Relaxed structures: Fm-3m Al(111) on Pnma CuSbS2(001)

14 cells of Al(111) on 4 of CuSbS2(001), with [3-41] along [1-20]; the film is strained by −0.2% and −4.8% in the plane and +2.2% along its normal. The learned potential PET-MAD placed the film on the substrate, for up to three pairs of terminations. DFT then relaxed up to 6 Å on each side of the interface, with the rest of the substrate held and the rest of the film rigid, and the same atoms of each slab alone.

The interface (Al84Cu32S64Sb32), relaxed in r2SCAN+rVV10:
212
Lattice="7.5376 6.0424 0 -7.5376 6.0424 0 0 0 56" pbc="T T F"
S -2.828 2.344 7.465
S 0.941 2.344 7.465
S -2.828 8.387 7.465
S 0.941 8.387 7.465
Cu -2.824 4.447 8.131
Cu 0.945 4.448 8.131
Cu 4.714 4.447 8.131
Cu 0.945 10.49 8.131
S -4.709 5.472 8.557
S -0.94 5.472 8.557
S 2.829 5.472 8.557
S 6.598 5.472 8.557
Sb -0.942 1.809 9.107
Sb -4.711 7.851 9.107
Sb -0.942 7.851 9.107
Sb 2.827 7.851 9.107
Sb -2.829 4.441 11.089
Sb 0.94 4.441 11.089
Sb 4.709 4.441 11.089
Sb 0.94 10.484 11.089
S 0.942 0.787 11.55
S -2.827 6.83 11.55
S 0.942 6.83 11.55
S 4.711 6.83 11.55
Cu -0.942 1.506 12.616
Cu -4.711 7.549 12.616
Cu -0.942 7.549 12.616
Cu 2.827 7.549 12.616
S -4.711 3.78 12.702
S -0.942 3.78 12.702
S 2.827 3.78 12.702
S -0.942 9.822 12.702
S -0.942 0.758 14.768
S -4.711 6.801 14.768
S -0.942 6.801 14.768
S 2.827 6.801 14.768
Cu -4.711 4.528 14.855
Cu -0.942 4.527 14.855
Cu 2.827 4.527 14.855
Cu -0.942 10.57 14.855
S -2.827 3.774 15.938
S 0.942 3.774 15.938
S -2.827 9.816 15.938
S 0.942 9.816 15.938
Sb 0.942 1.37 16.422
Sb -2.827 7.413 16.422
Sb 0.942 7.412 16.422
Sb 4.711 7.412 16.422
Sb -4.711 4.672 18.255
Sb -0.942 4.672 18.255
Sb 2.827 4.672 18.255
Sb -0.942 10.715 18.255
S -0.942 2.269 18.74
S 2.827 2.269 18.74
S -0.942 8.311 18.74
S 2.827 8.311 18.74
Cu 0.942 1.515 19.823
Cu -2.827 7.557 19.823
Cu 0.942 7.557 19.823
Cu 4.711 7.557 19.823
S -2.827 5.284 19.909
S 0.942 5.284 19.909
S 4.711 5.284 19.909
S 0.942 11.327 19.909
S 0.942 2.263 21.976
S -2.827 8.305 21.976
S 0.942 8.305 21.976
S 4.711 8.305 21.976
Cu -2.827 4.536 22.062
Cu 0.942 4.536 22.062
Cu 4.711 4.536 22.062
Cu 0.942 10.579 22.062
S -4.711 5.29 23.146
S -0.942 5.29 23.146
S 2.827 5.29 23.146
S 6.595 5.29 23.146
Sb -0.942 1.651 23.63
Sb -4.711 7.694 23.63
Sb -0.942 7.694 23.63
Sb 2.827 7.694 23.63
Sb -2.827 4.391 25.463
Sb 0.942 4.391 25.463
Sb 4.711 4.391 25.463
Sb 0.942 10.434 25.463
S -6.595 6.795 25.947
S -2.827 6.795 25.947
S 0.942 6.795 25.947
S 4.711 6.795 25.947
Cu -0.942 1.506 27.031
Cu -4.711 7.549 27.031
Cu -0.942 7.549 27.031
Cu 2.827 7.549 27.031
S -4.711 3.78 27.117
S -0.942 3.78 27.117
S 2.827 3.78 27.117
S -0.942 9.822 27.117
S -0.942 0.758 29.183
S -4.711 6.801 29.183
S -0.942 6.801 29.183
S 2.827 6.801 29.183
Cu -4.711 4.528 29.27
Cu -0.942 4.527 29.27
Cu 2.827 4.527 29.27
Cu -0.942 10.57 29.27
S -2.828 3.658 30.141
S 0.958 3.768 30.309
S 4.716 3.828 30.315
S 0.935 9.851 30.34
Sb -2.858 7.505 30.772
Sb 0.953 7.49 30.794
Sb 0.923 1.387 30.886
Sb 4.74 7.327 30.872
Sb -1.655 4.703 32.27
Sb 2.529 4.801 32.544
Sb -1.024 10.877 32.847
Sb -4.498 4.787 32.902
S -1.098 2.428 33.033
S 2.599 2.468 33.287
S 2.809 8.5 33.574
S -1.1 8.64 33.949
S 0.701 5.457 34.114
S 4.544 5.593 34.216
S -6.895 5.778 34.45
Cu 0.64 2.08 34.639
Cu 4.837 7.892 34.654
Cu 0.958 7.653 34.843
Cu -3.312 8.288 34.871
S -3.326 5.733 35.029
Al 0.758 4.235 36.172
Al -1.393 9.324 36.325
Al -0.937 2.125 36.645
Al 5.008 5.99 36.635
Al 0.137 11.543 36.734
Al 3.438 3.806 36.826
Al -1.903 4.682 36.814
Al 3.936 8.587 36.843
Al 1.785 1.692 36.859
Al -4.685 5.151 36.905
Al 2.332 6.399 36.855
Al -0.317 6.821 36.931
Al 1.275 9.029 36.888
Al -2.983 7.324 37.08
Al 0.351 1.127 39.129
Al 1.962 3.28 39.134
Al 5.211 7.597 39.133
Al -0.689 3.697 39.168
Al -3.387 4.152 39.186
Al 3.603 5.43 39.204
Al 0.923 5.839 39.201
Al 2.516 8.028 39.216
Al -0.197 8.469 39.179
Al -2.858 8.918 39.24
Al -1.26 11.055 39.169
Al -1.753 6.266 39.284
Al -4.483 6.725 39.26
Al 1.42 10.626 39.257
Al 0.546 2.726 41.584
Al -2.146 3.158 41.584
Al 4.853 4.453 41.584
Al 2.161 4.884 41.584
Al -0.531 5.316 41.584
Al -3.223 5.748 41.584
Al -5.915 6.179 41.584
Al 6.469 6.611 41.584
Al 3.777 7.042 41.584
Al 1.085 7.474 41.584
Al -1.607 7.906 41.584
Al -4.299 8.337 41.584
Al 2.7 9.632 41.584
Al 0.008 10.064 41.584
Al 1.803 1.719 43.93
Al -0.889 2.151 43.93
Al 3.418 3.877 43.93
Al 0.726 4.309 43.93
Al -1.966 4.741 43.93
Al -4.658 5.172 43.93
Al 5.033 6.035 43.93
Al 2.341 6.467 43.93
Al -0.351 6.899 43.93
Al -3.043 7.33 43.93
Al 3.956 8.625 43.93
Al 1.264 9.057 43.93
Al -1.428 9.488 43.93
Al 0.187 11.646 43.93
Al 0.343 1.138 46.277
Al 1.958 3.296 46.277
Al -0.734 3.728 46.277
Al -3.426 4.159 46.277
Al 6.265 5.023 46.277
Al 3.573 5.454 46.277
Al 0.881 5.886 46.277
Al -1.811 6.317 46.277
Al -4.503 6.749 46.277
Al 5.189 7.612 46.277
Al 2.497 8.044 46.277
Al -0.195 8.475 46.277
Al -2.888 8.907 46.277
Al 1.42 10.633 46.277
Al 0.504 2.717 48.644
Al -2.188 3.148 48.644
Al 4.812 4.443 48.644
Al 2.12 4.875 48.644
Al -0.572 5.306 48.644
Al -3.264 5.738 48.644
Al -5.956 6.17 48.644
Al 6.427 6.601 48.644
Al 3.735 7.033 48.644
Al 1.043 7.464 48.644
Al -1.649 7.896 48.644
Al -4.341 8.328 48.644
Al 2.658 9.622 48.644
Al -0.034 10.054 48.644

The strained slab of Fm-3m Al(111) alone (Al84), relaxed in r2SCAN+rVV10:
84
Lattice="7.5376 6.0424 0 -7.5376 6.0424 0 0 0 25.6" pbc="T T F"
Al 1.812 1.676 6.872
Al -0.88 2.108 6.873
Al 3.427 3.834 6.872
Al 0.735 4.265 6.872
Al -1.957 4.697 6.872
Al -4.649 5.129 6.873
Al 5.042 5.992 6.872
Al 2.35 6.424 6.872
Al -0.342 6.855 6.872
Al -3.034 7.287 6.872
Al 3.965 8.582 6.873
Al 1.274 9.013 6.872
Al -1.419 9.445 6.872
Al 0.197 11.603 6.872
Al 0.36 1.112 9.258
Al 1.976 3.27 9.258
Al -0.716 3.702 9.258
Al -3.408 4.133 9.258
Al 3.591 5.428 9.258
Al 0.899 5.86 9.258
Al -1.793 6.291 9.258
Al -4.485 6.723 9.258
Al 5.206 7.586 9.258
Al 2.514 8.018 9.258
Al -0.178 8.449 9.258
Al -2.87 8.881 9.258
Al 1.437 10.607 9.258
Al -1.255 11.039 9.258
Al 0.532 2.698 11.624
Al -2.16 3.13 11.624
Al 4.839 4.424 11.624
Al 2.147 4.856 11.624
Al -0.545 5.288 11.624
Al -3.237 5.719 11.624
Al -5.929 6.151 11.624
Al 6.455 6.582 11.624
Al 3.763 7.014 11.624
Al 1.071 7.446 11.624
Al -1.621 7.877 11.624
Al -4.313 8.309 11.624
Al 2.686 9.604 11.624
Al -0.006 10.035 11.624
Al 1.788 1.691 13.971
Al -0.904 2.123 13.971
Al 3.404 3.849 13.971
Al 0.712 4.281 13.971
Al -1.98 4.712 13.971
Al -4.672 5.144 13.971
Al 5.019 6.007 13.971
Al 2.327 6.439 13.971
Al -0.365 6.87 13.971
Al -3.057 7.302 13.971
Al 3.942 8.597 13.971
Al 1.25 9.028 13.971
Al -1.442 9.46 13.971
Al 0.173 11.618 13.971
Al 0.329 1.11 16.318
Al 1.944 3.268 16.318
Al -0.748 3.699 16.318
Al -3.44 4.131 16.318
Al 3.559 5.426 16.318
Al 0.867 5.857 16.318
Al -1.825 6.289 16.318
Al -4.517 6.721 16.318
Al 5.175 7.584 16.318
Al 2.482 8.015 16.318
Al -0.21 8.447 16.318
Al -2.902 8.879 16.318
Al 1.406 10.605 16.318
Al -1.286 11.037 16.318
Al 0.49 2.688 18.684
Al -2.202 3.12 18.684
Al 4.798 4.415 18.684
Al 2.105 4.846 18.684
Al -0.587 5.278 18.684
Al -3.279 5.71 18.684
Al -5.971 6.141 18.684
Al 6.413 6.573 18.684
Al 3.721 7.004 18.684
Al 1.029 7.436 18.684
Al -1.663 7.867 18.684
Al -4.355 8.299 18.684
Al 2.644 9.594 18.684
Al -0.048 10.025 18.684

The interface (Al84Cu32S64Sb32), relaxed in r2SCAN+rVV10:
212
Lattice="7.5376 6.0424 0 -7.5376 6.0424 0 0 0 56" pbc="T T F"
Sb -2.821 4.495 7.355
Sb 0.948 4.495 7.355
Sb 4.717 4.495 7.355
Sb 0.948 10.537 7.355
S 0.947 0.781 7.734
S -2.822 6.824 7.734
S 0.947 6.824 7.734
S 4.716 6.824 7.734
Cu -0.935 1.495 8.802
Cu -4.704 7.538 8.802
Cu -0.935 7.538 8.802
Cu 2.834 7.538 8.802
S -0.938 3.757 8.932
S 2.83 3.757 8.932
S -0.938 9.799 8.932
S 2.83 9.799 8.932
S -0.946 0.765 10.968
S -4.715 6.808 10.968
S -0.946 6.808 10.968
S 2.822 6.808 10.968
Cu -4.712 4.528 11.067
Cu -0.943 4.528 11.067
Cu 2.825 4.528 11.067
Cu -0.943 10.571 11.067
S -2.827 3.774 12.125
S 0.942 3.774 12.125
S -2.827 9.816 12.125
S 0.942 9.816 12.125
Sb 0.942 1.37 12.61
Sb -2.827 7.413 12.61
Sb 0.942 7.412 12.61
Sb 4.711 7.412 12.61
Sb -4.711 4.672 14.443
Sb -0.942 4.672 14.443
Sb 2.827 4.672 14.443
Sb -0.942 10.715 14.443
S -0.942 2.269 14.927
S 2.827 2.269 14.927
S -0.942 8.311 14.927
S 2.827 8.311 14.927
Cu 0.942 1.515 16.01
Cu -2.827 7.557 16.01
Cu 0.942 7.557 16.01
Cu 4.711 7.557 16.01
S -2.827 5.284 16.097
S 0.942 5.284 16.097
S 4.711 5.284 16.097
S 0.942 11.327 16.097
S 0.942 2.263 18.163
Cu -2.827 4.536 18.25
Cu 0.942 4.536 18.25
Cu 4.711 4.536 18.25
S -2.827 8.305 18.163
S 0.942 8.305 18.163
S 4.711 8.305 18.163
Cu 0.942 10.579 18.25
S -4.711 5.29 19.333
S -0.942 5.29 19.333
S 2.827 5.29 19.333
S 6.595 5.29 19.333
Sb -0.942 1.651 19.817
Sb -4.711 7.694 19.817
Sb -0.942 7.694 19.817
Sb 2.827 7.694 19.817
Sb -2.827 4.391 21.65
Sb 0.942 4.391 21.65
Sb 4.711 4.391 21.65
Sb 0.942 10.434 21.65
S -6.595 6.795 22.135
S -2.827 6.795 22.135
S 0.942 6.795 22.135
S 4.711 6.795 22.135
Cu -0.942 1.506 23.218
Cu -4.711 7.549 23.218
Cu -0.942 7.549 23.218
Cu 2.827 7.549 23.218
S -4.711 3.78 23.304
S -0.942 3.78 23.304
S 2.827 3.78 23.304
S -0.942 9.822 23.304
S -0.942 0.758 25.371
S -4.711 6.801 25.371
S -0.942 6.801 25.371
S 2.827 6.801 25.371
Cu -4.711 4.528 25.457
Cu -0.942 4.527 25.457
Cu 2.827 4.527 25.457
Cu -0.942 10.57 25.457
S -2.827 3.774 26.541
S 0.942 3.774 26.541
S -2.827 9.816 26.541
S 0.942 9.816 26.541
Sb 0.942 1.37 27.025
Sb -2.827 7.413 27.025
Sb 0.942 7.412 27.025
Sb 4.711 7.412 27.025
Sb -4.711 4.672 28.858
Sb -0.942 4.672 28.858
Sb 2.827 4.672 28.858
Sb -0.942 10.715 28.858
S -0.942 2.269 29.342
S 2.827 2.269 29.342
S -0.942 8.311 29.342
S 2.827 8.311 29.342
Cu 4.716 7.5 30.318
Cu 0.931 1.51 30.397
Cu 0.932 7.538 30.384
S 4.714 5.247 30.525
S -2.842 5.345 30.497
S 0.947 5.274 30.545
Cu -2.821 7.628 30.477
S 0.929 11.324 30.553
S -2.746 2.271 32.384
S 1.112 2.307 32.481
S 0.879 8.302 32.491
Cu -2.87 4.519 32.59
S -2.855 8.372 32.593
Cu 0.998 4.547 32.795
Cu 4.782 4.581 32.751
Cu 0.839 10.561 32.756
S -1.027 5.217 33.773
Sb -0.822 1.891 33.896
S -4.72 4.85 33.899
S 2.906 5.335 33.863
S 6.586 5.442 33.91
Sb -0.97 7.728 34.005
Sb 2.941 7.825 34.312
Sb -4.769 7.398 34.708
Al -1.687 4.761 36.052
Al -4.499 4.321 36.233
Al 3.44 5.429 36.197
Al 6.215 5.851 36.333
Al 4.619 8.102 36.687
Al -0.291 2.536 36.86
Al -6.206 6.396 36.908
Al -3.336 6.756 36.94
Al -0.738 7.287 36.938
Al 1.908 7.649 36.895
Al -2.398 9.463 36.93
Al 0.37 9.863 36.943
Al 2.448 2.985 36.968
Al 0.835 5.083 36.963
Al 4.786 6.484 39.065
Al 3.2 8.671 39.109
Al -0.069 0.882 39.216
Al -1.681 3.041 39.199
Al -5.945 4.773 39.236
Al -3.289 5.163 39.161
Al -0.611 5.625 39.248
Al 2.119 6.066 39.241
Al -4.89 7.357 39.23
Al -1.126 10.416 39.246
Al 1.014 3.477 39.257
Al 3.722 3.93 39.254
Al -2.192 7.797 39.261
Al 0.508 8.237 39.257
Al -1.48 1.447 41.59
Al 1.212 1.879 41.59
Al -3.095 3.605 41.59
Al -0.403 4.037 41.59
Al 2.289 4.468 41.59
Al 4.981 4.9 41.59
Al -4.71 5.763 41.59
Al -2.019 6.195 41.59
Al 0.673 6.627 41.59
Al 3.365 7.058 41.59
Al -3.634 8.353 41.59
Al -0.942 8.784 41.59
Al 1.75 9.216 41.59
Al 0.135 11.374 41.59
Al -0.224 2.454 43.937
Al 2.468 2.886 43.937
Al -4.531 4.181 43.937
Al -1.839 4.612 43.937
Al 0.853 5.044 43.937
Al 3.545 5.476 43.937
Al 6.237 5.907 43.937
Al -6.146 6.339 43.937
Al -3.454 6.77 43.937
Al -0.762 7.202 43.937
Al 1.93 7.633 43.937
Al 4.622 8.065 43.937
Al -2.377 9.36 43.937
Al 0.315 9.792 43.937
Al -0.068 0.878 46.284
Al -1.683 3.035 46.284
Al 1.009 3.467 46.284
Al 3.701 3.899 46.284
Al -3.299 5.194 46.284
Al -0.607 5.625 46.284
Al 2.085 6.057 46.284
Al 4.777 6.488 46.284
Al -4.914 7.352 46.284
Al -2.222 7.783 46.284
Al 0.47 8.215 46.284
Al 3.162 8.646 46.284
Al -1.145 10.373 46.284
Al 1.547 10.804 46.284
Al -1.522 1.457 48.65
Al 1.17 1.889 48.65
Al -3.137 3.615 48.65
Al -0.445 4.046 48.65
Al 2.247 4.478 48.65
Al 4.939 4.91 48.65
Al -4.752 5.773 48.65
Al -2.06 6.205 48.65
Al 0.632 6.636 48.65
Al 3.324 7.068 48.65
Al -3.676 8.363 48.65
Al -0.984 8.794 48.65
Al 1.708 9.226 48.65
Al 0.093 11.384 48.65
